Relaxed surfaces of CeRh2Au (P4/mmm)

Miller indices refer to the conventional cell with roughly a = 4.3 Å, c = 3.9 Å. A slab's termination, or an adsorbate's site, needn't be the most stable one. Unless it was free, the lattice is the bulk crystal's, which may come from another functional.

A (111) slab with Au6Ce4 beyond the crystal's formula (14 Au, 12 Ce and 16 Rh atoms), relaxed in r2SCAN:
42
Lattice="6.0252 0 0 0 9.7579 0 0 0 29.7981" pbc="T T F"
Au 3.013 0.001 7.753
Ce 0 0.292 7.939
Au 0 5.928 9.295
Rh 1.483 0.874 9.901
Rh 4.543 0.874 9.901
Ce 3.013 7.862 10.137
Au 3.013 3.147 10.258
Ce 0 3.201 10.284
Au 0 8.388 10.331
Au 0 1.093 12.455
Rh 1.432 3.637 12.495
Rh 4.593 3.637 12.495
Au 3.013 5.976 12.496
Ce 0 6.065 12.479
Rh 1.595 8.395 12.52
Rh 4.43 8.395 12.52
Ce 3.013 1.182 12.554
Rh 1.5 1.735 14.87
Rh 4.525 1.735 14.87
Au 0 4.177 14.899
Ce 3.013 4.177 14.899
Rh 1.5 6.62 14.928
Rh 4.525 6.62 14.928
Ce 0 9.056 14.899
Au 3.013 9.056 14.899
Ce 3.013 7.173 17.244
Ce 0 2.29 17.319
Au 3.013 2.379 17.302
Rh 1.432 4.718 17.303
Rh 4.593 4.718 17.303
Au 0 7.262 17.344
Rh 1.595 9.717 17.278
Rh 4.43 9.717 17.278
Ce 0 5.153 19.515
Au 3.013 5.208 19.54
Au 0 9.725 19.467
Ce 3.013 0.492 19.661
Rh 1.483 7.48 19.898
Rh 4.543 7.48 19.898
Au 0 2.427 20.504
Ce 0 8.063 21.859
Au 3.013 8.354 22.045

A (111) slab with AuCe3 beyond the crystal's formula (10 Au, 12 Ce and 18 Rh atoms), relaxed in r2SCAN:
40
Lattice="5.7341 0 0 0.5969 10.2532 0 0 0 29.7981" pbc="T T F"
Ce 5.711 0.48 8.03
Rh 3.492 0.119 8.206
Au 0.406 3.785 9.511
Au 2.432 9.088 10.046
Rh 0.41 1.213 10.233
Ce 5.824 6.698 10.214
Rh 5.25 8.927 10.249
Ce 3.243 2.034 10.251
Rh 3.421 3.1 12.391
Au 2.239 5.658 12.374
Rh 5.09 5.735 12.438
Au 4.723 0.545 12.548
Ce 0.533 3.185 12.528
Rh 1.007 8.234 12.527
Rh 1.899 0.567 12.554
Ce 3.689 8.275 12.593
Rh 0.852 4.733 14.807
Au 2.18 2.195 14.899
Rh 5.047 2.195 14.899
Ce 3.715 4.773 14.931
Rh 2.478 7.321 14.899
Au 5.345 7.321 14.899
Ce 1.241 9.87 14.867
Rh 4.105 9.909 14.991
Rh 2.46 3.823 17.244
Ce 1.268 6.368 17.205
Ce 3.827 1.204 17.27
Au 5.37 3.844 17.25
Rh 3.949 6.408 17.271
Rh 0.938 1.29 17.407
Rh 5.601 8.907 17.36
Au 2.717 8.985 17.424
Ce 1.117 2.355 19.547
Rh 5.44 5.716 19.549
Rh 3.949 3.177 19.565
Ce 4.866 7.945 19.584
Au 2.524 5.555 19.753
Au 3.954 0.604 20.287
Rh 0.868 4.27 21.592
Ce 4.383 3.909 21.769

A (111) slab with Au3Ce3 beyond the crystal's formula (12 Au, 12 Ce and 18 Rh atoms), relaxed in r2SCAN:
42
Lattice="6.0252 0 0 0 9.7579 0 0 0 29.7981" pbc="T T F"
Au 3.049 0.444 7.883
Ce 0.062 0.145 8.084
Rh 4.726 0.706 10.038
Au 2.941 2.912 10.112
Au 0.059 7.794 10.112
Ce 3.066 8.013 10.132
Rh 1.499 0.538 10.16
Ce 5.927 3.477 10.225
Rh 1.327 5.277 10.298
Rh 4.627 3.693 12.387
Rh 4.428 8.533 12.366
Au 0.013 1.203 12.487
Au 3.035 6.053 12.479
Rh 1.493 8.446 12.525
Ce 3.019 1.2 12.575
Rh 1.655 3.551 12.639
Ce 0.003 6.111 12.602
Rh 4.46 1.756 14.832
Rh 4.615 6.69 14.816
Au 0 4.177 14.899
Ce 3.013 4.177 14.899
Ce 0 9.056 14.899
Au 3.013 9.056 14.899
Rh 1.411 1.665 14.982
Rh 1.565 6.598 14.966
Ce 6.022 2.244 17.196
Rh 4.371 4.804 17.159
Ce 3.006 7.154 17.223
Au 2.99 2.302 17.319
Au 6.012 7.152 17.311
Rh 4.532 9.666 17.273
Rh 1.398 4.662 17.411
Rh 1.597 9.58 17.432
Rh 4.698 3.078 19.5
Ce 0.098 4.878 19.573
Rh 4.526 7.817 19.638
Ce 2.959 0.342 19.666
Au 5.966 0.561 19.686
Au 3.084 5.443 19.686
Rh 1.299 7.649 19.76
Ce 5.963 8.21 21.715
Au 2.976 7.911 21.915

A (111) slab with Au2Ce2 beyond the crystal's formula (10 Au, 10 Ce and 16 Rh atoms), relaxed in r2SCAN:
36
Lattice="6.0252 0 0 0 9.7579 0 0 0 27.4285" pbc="T T F"
Au 3.013 0.381 7.839
Ce 0 0.036 8.071
Rh 1.408 0.552 10.044
Rh 4.617 0.552 10.044
Au 3.013 2.923 10.062
Ce 0 3.369 10.078
Au 0 7.71 10.116
Ce 3.013 7.91 10.119
Rh 1.474 5.319 10.309
Rh 4.551 5.319 10.309
Au 0 1.221 12.404
Rh 1.532 8.496 12.424
Rh 4.494 8.496 12.424
Ce 3.013 1.203 12.533
Rh 1.531 3.596 12.585
Rh 4.494 3.596 12.585
Au 3.013 6.082 12.593
Ce 0 6.01 12.663
Rh 1.531 1.74 14.843
Rh 4.494 1.74 14.843
Au 3.013 9.012 14.836
Ce 0 9.084 14.766
Ce 3.013 4.133 14.895
Au 0 4.115 15.025
Rh 1.532 6.598 15.004
Rh 4.494 6.598 15.004
Rh 1.474 0.017 17.12
Rh 4.551 0.017 17.12
Ce 3.013 7.184 17.309
Au 0 7.384 17.313
Ce 0 1.967 17.35
Au 3.013 2.413 17.366
Rh 1.408 4.784 17.384
Rh 4.617 4.784 17.384
Ce 0 5.3 19.358
Au 3.013 4.955 19.589

A (111) slab with Ce4Rh2 beyond the crystal's formula (8 Au, 12 Ce and 18 Rh atoms), relaxed in r2SCAN:
38
Lattice="5.7341 0 0 0.5969 10.2532 0 0 0 29.7981" pbc="T T F"
Ce 0.589 0.006 8.411
Rh 0.406 4.145 9.343
Au 4.009 9.619 9.367
Rh 0.669 1.747 10.245
Ce 5.898 6.09 10.203
Ce 3.381 2.291 10.287
Rh 0.981 9.264 10.333
Rh 2.014 0.517 12.436
Au 4.849 0.598 12.426
Ce 3.676 8.405 12.395
Rh 3.507 3.162 12.5
Au 2.302 5.701 12.475
Rh 5.099 5.78 12.492
Ce 0.591 3.252 12.586
Rh 0.943 8.101 12.586
Ce 1.254 9.837 14.779
Au 2.18 2.195 14.899
Rh 5.047 2.195 14.899
Rh 0.838 4.728 14.936
Rh 2.478 7.321 14.899
Au 5.345 7.321 14.899
Rh 4.119 9.915 14.862
Ce 3.702 4.806 15.019
Ce 3.768 1.137 17.212
Rh 4.014 6.541 17.212
Rh 0.852 1.227 17.298
Au 2.655 8.942 17.323
Rh 5.591 8.862 17.306
Au 5.244 3.792 17.373
Rh 2.345 3.872 17.362
Ce 1.28 6.238 17.403
Ce 0.978 2.099 19.511
Rh 3.975 5.379 19.465
Rh 3.69 2.643 19.553
Ce 4.793 8.553 19.595
Au 0.948 5.023 20.432
Rh 3.953 0.244 20.456
Ce 3.77 4.383 21.387

A (111) slab with Ce2Rh2 beyond the crystal's formula (8 Au, 10 Ce and 18 Rh atoms), relaxed in r2SCAN:
36
Lattice="5.7341 0 0 0.5969 10.2532 0 0 0 27.4285" pbc="T T F"
Rh 4.037 9.95 7.941
Ce 5.521 0.419 7.974
Rh 0.211 1.473 10.045
Au 2.305 9.166 10.012
Ce 2.975 1.78 10.139
Au 4.884 4.062 10.091
Ce 6.108 6.792 10.053
Rh 1.987 3.904 10.233
Rh 3.726 6.645 10.228
Rh 5.173 9.141 10.255
Rh 1.856 0.657 12.437
Au 2.153 5.737 12.433
Au 4.702 0.644 12.486
Rh 0.953 8.302 12.502
Ce 0.576 3.188 12.636
Rh 3.519 3.209 12.625
Rh 5.064 5.685 12.594
Ce 3.778 8.278 12.575
Rh 2.461 7.372 14.834
Rh 4.006 9.848 14.803
Ce 1.214 9.869 14.792
Au 2.226 2.159 14.943
Rh 0.838 4.754 14.926
Ce 3.747 4.778 14.854
Rh 5.072 2.146 14.991
Au 5.372 7.319 14.995
Rh 2.352 3.916 17.173
Rh 3.799 6.412 17.201
Rh 5.538 9.153 17.196
Ce 3.953 1.023 17.29
Au 2.641 8.994 17.338
Rh 0.983 1.331 17.384
Au 5.22 3.891 17.416
Ce 1.417 6.265 17.375
Ce 1.407 2.384 19.455
Rh 3.488 3.107 19.488

A (111) slab (6 Au, 6 Ce and 12 Rh atoms), relaxed in r2SCAN:
24
Lattice="5.7341 0 0 2.5686 5.1266 0 0 0 27.4285" pbc="T T F"
Ce 5.33 3.291 7.577
Au 1.86 1.148 7.746
Rh 4.706 1.066 7.836
Rh 3.061 3.73 7.836
Au 7.243 4.472 10.073
Rh 6.071 1.915 10.192
Rh 4.432 4.57 10.192
Ce 3.171 1.958 10.276
Ce 0.566 0.349 12.472
Rh 3.484 0.367 12.533
Rh 1.889 2.951 12.533
Au 4.784 2.954 12.564
Au 2.144 1.324 14.864
Rh 5.039 1.327 14.896
Rh 3.444 3.911 14.896
Ce 6.362 3.928 14.957
Ce 3.757 2.32 17.153
Rh 6.591 2.363 17.237
Rh 5.065 4.835 17.237
Au 7.988 4.932 17.356
Rh 3.867 0.548 19.592
Rh 2.222 3.212 19.592
Au 5.068 3.129 19.682
Ce 1.598 0.987 19.852

A (111) slab with Au3Ce beyond the crystal's formula (12 Au, 10 Ce and 18 Rh atoms), relaxed in r2SCAN:
40
Lattice="6.0252 0 0 0 9.7579 0 0 0 25.0588" pbc="T T F"
Ce 0.051 0.489 7.602
Au 1.223 7.364 7.63
Au 0.179 4.668 7.681
Ce 3.222 5.082 7.732
Au 3.07 9.572 7.721
Rh 1.59 2.264 7.837
Rh 4.391 7.016 7.789
Rh 4.548 2.275 7.877
Au 3.033 3.068 10.146
Rh 1.611 5.538 10.062
Au 5.961 7.961 10.115
Rh 4.425 0.537 10.214
Rh 1.501 0.581 10.166
Ce 0.025 3.058 10.219
Rh 4.63 5.415 10.231
Ce 2.953 7.939 10.208
Au 0 1.159 12.529
Ce 3.013 1.159 12.529
Rh 1.458 3.642 12.475
Ce 0 6.038 12.529
Au 3.013 6.038 12.529
Rh 1.529 8.489 12.491
Rh 4.496 3.587 12.568
Rh 4.567 8.433 12.584
Rh 1.6 1.78 14.845
Rh 1.395 6.66 14.828
Ce 6 9.017 14.84
Rh 4.525 1.736 14.893
Au 0.064 4.114 14.944
Ce 3.072 4.136 14.851
Au 2.992 9.007 14.913
Rh 4.414 6.537 14.997
Rh 1.478 0.042 17.181
Rh 4.435 0.053 17.221
Au 2.955 2.503 17.337
Rh 1.634 5.059 17.27
Ce 2.804 6.993 17.327
Au 4.802 4.711 17.429
Au 5.846 7.407 17.378
Ce 5.974 1.828 17.457

A (111) slab with Au4 beyond the crystal's formula (16 Au, 12 Ce and 24 Rh atoms), relaxed in r2SCAN:
52
Lattice="6.0252 0 0 0 9.7579 0 0 0 32.1678" pbc="T T F"
Au 2.848 4.737 8.184
Au 0.165 9.616 8.184
Ce 2.885 1.207 9.873
Ce 0.128 6.086 9.873
Rh 4.872 4.202 9.956
Rh 4.166 9.081 9.956
Rh 1.901 3.338 10.205
Rh 1.112 8.217 10.205
Au 5.85 1.606 10.294
Au 3.187 6.485 10.294
Au 0.095 4.17 12.449
Au 2.917 9.049 12.449
Rh 1.477 1.695 12.598
Rh 4.443 1.736 12.61
Ce 3.107 4.215 12.563
Rh 1.536 6.574 12.598
Rh 4.595 6.615 12.61
Ce 5.931 9.094 12.563
Ce 0.009 2.332 14.866
Rh 1.481 4.743 14.893
Rh 4.542 4.755 14.859
Ce 3.004 7.211 14.866
Rh 1.532 9.622 14.893
Rh 4.495 9.634 14.859
Au 3.012 2.336 14.953
Au 0 7.215 14.953
Au 0 0.438 17.215
Au 3.012 5.317 17.215
Ce 3.004 0.442 17.302
Rh 1.481 2.91 17.274
Rh 4.542 2.898 17.308
Ce 0.009 5.321 17.302
Rh 1.532 7.789 17.274
Rh 4.495 7.777 17.308
Rh 4.595 1.038 19.558
Rh 1.536 1.08 19.57
Ce 3.107 3.438 19.605
Rh 4.443 5.917 19.558
Rh 1.477 5.958 19.57
Ce 5.931 8.317 19.605
Au 0.095 3.483 19.719
Au 2.917 8.362 19.719
Au 3.187 1.168 21.874
Au 5.85 6.047 21.874
Rh 1.901 4.315 21.963
Rh 1.112 9.194 21.963
Rh 4.872 3.451 22.212
Rh 4.166 8.33 22.212
Ce 0.128 1.567 22.294
Ce 2.885 6.446 22.294
Au 2.848 2.916 23.983
Au 0.165 7.795 23.983
